Relaxed surfaces of CaSr3O4 (Imm2)

Miller indices refer to the conventional cell with roughly a = 4.2 Å, b = 10.0 Å, c = 7.2 Å. A slab's termination, or an adsorbate's site, needn't be the most stable one. Unless it was free, the lattice is the bulk crystal's, which may come from another functional.

A (010) slab (3 Ca, 12 O and 9 Sr atoms), relaxed in r2SCAN with the first 8 atoms held:
24
Lattice="4.2043 0 0 0 7.2746 0 0 0 28.1008" pbc="T T F"
Ca 0 0.024 12.755
O 0 2.348 12.755
Sr 2.102 3.612 12.755
O 2.102 6.136 12.755
O 0 7.272 15.221
Sr 0 2.425 15.313
O 2.102 3.635 15.345
Sr 2.102 6.062 15.254
O 2.102 5.975 7.75
Sr 0 7.252 7.657
O 0 2.511 7.751
Ca 2.102 3.658 7.809
Sr 0 2.413 10.201
O 2.102 3.634 10.167
Sr 2.102 6.073 10.242
O 0 7.273 10.235
O 0 2.499 17.839
Ca 2.102 3.656 17.816
O 2.102 5.983 17.848
Sr 0 7.254 17.805
O 2.102 3.633 20.166
Sr 0 2.44 20.295
Sr 2.102 6.039 20.341
O 0 7.268 20.268

A (100) slab (5 Ca, 20 O and 15 Sr atoms), relaxed in r2SCAN:
40
Lattice="7.2746 0 0 0 10.111 0 0 0 23.8085" pbc="T T F"
Sr 4.835 2.532 7.677
Sr 0.019 5.055 7.71
Sr 4.835 7.579 7.677
O 4.955 0 7.847
O 7.181 2.444 7.772
O 7.181 7.667 7.772
Ca 7.148 0 7.911
O 4.951 5.055 7.916
O 1.113 0 9.843
Sr 3.642 0 9.827
Sr 1.217 2.516 9.792
O 3.667 2.585 9.766
O 1.29 5.055 9.763
Ca 3.67 5.055 9.816
O 3.667 7.526 9.766
Sr 1.217 7.595 9.792
O 4.935 0 11.904
Ca 7.251 0 11.904
O 0.018 2.484 11.904
Sr 4.87 2.551 11.904
Sr 0.029 5.055 11.904
O 4.791 5.055 11.904
O 0.018 7.627 11.904
Sr 4.87 7.56 11.904
O 1.113 0 13.966
Sr 3.642 0 13.982
Sr 1.217 2.516 14.016
O 3.667 2.585 14.042
O 1.29 5.055 14.046
Ca 3.67 5.055 13.992
O 3.667 7.526 14.042
Sr 1.217 7.595 14.016
Ca 7.148 0 15.898
O 4.951 5.055 15.893
O 4.955 0 15.961
O 7.181 2.444 16.036
O 7.181 7.667 16.036
Sr 4.835 2.532 16.132
Sr 0.019 5.055 16.098
Sr 4.835 7.579 16.132

A (101) slab (3 Ca, 12 O and 9 Sr atoms), relaxed in r2SCAN with the first 8 atoms held:
24
Lattice="6.5732 0 0 -1.2032 6.4621 0 0 0 23.9429" pbc="T T F"
O 5.328 6.411 11.34
Sr 4.65 1.595 11.377
O 2.726 3.281 11.415
Sr 0.717 4.864 11.377
Sr 1.354 1.63 12.603
O 5.923 3.27 12.591
Ca 4.012 4.828 12.579
O 2.13 6.422 12.591
Sr 3.281 0.008 7.739
Sr -0.592 3.227 7.739
O 1.301 1.566 7.936
O 4.075 4.903 7.884
O 4.667 1.587 8.893
O 0.706 4.879 8.893
Sr 2.701 3.25 8.974
Ca 5.36 6.451 8.951
Sr 5.959 3.245 15.042
O 4.019 4.836 14.995
Sr 2.099 6.452 15.042
O 1.351 1.626 15.083
Ca 2.686 3.232 16.032
O 4.55 1.685 16.162
O 0.823 4.782 16.162
Sr 0 0 16.26

A (001) slab (3 Ca, 12 O and 9 Sr atoms), relaxed in r2SCAN with the first 8 atoms held:
24
Lattice="4.2043 0 0 0 10.111 0 0 0 23.9876" pbc="T T F"
Ca 2.102 5.055 11.337
Sr 2.102 0 11.386
O 2.102 2.59 11.363
O 2.102 7.521 11.363
O 0 5.055 12.5
Sr 0 2.557 12.574
Sr 0 7.554 12.574
O 0 0 12.65
O 0 2.429 7.794
Sr 0 5.055 7.753
O 0 7.682 7.794
Ca 0 0 7.867
O 2.102 0 8.879
Sr 2.102 2.505 8.912
Sr 2.102 7.606 8.912
O 2.102 5.055 8.951
Ca 0 0 14.959
Sr 0 5.055 15.014
O 0 2.46 15.059
O 0 7.651 15.059
O 2.102 0 15.952
O 2.102 5.055 16.135
Sr 2.102 2.467 16.212
Sr 2.102 7.644 16.212
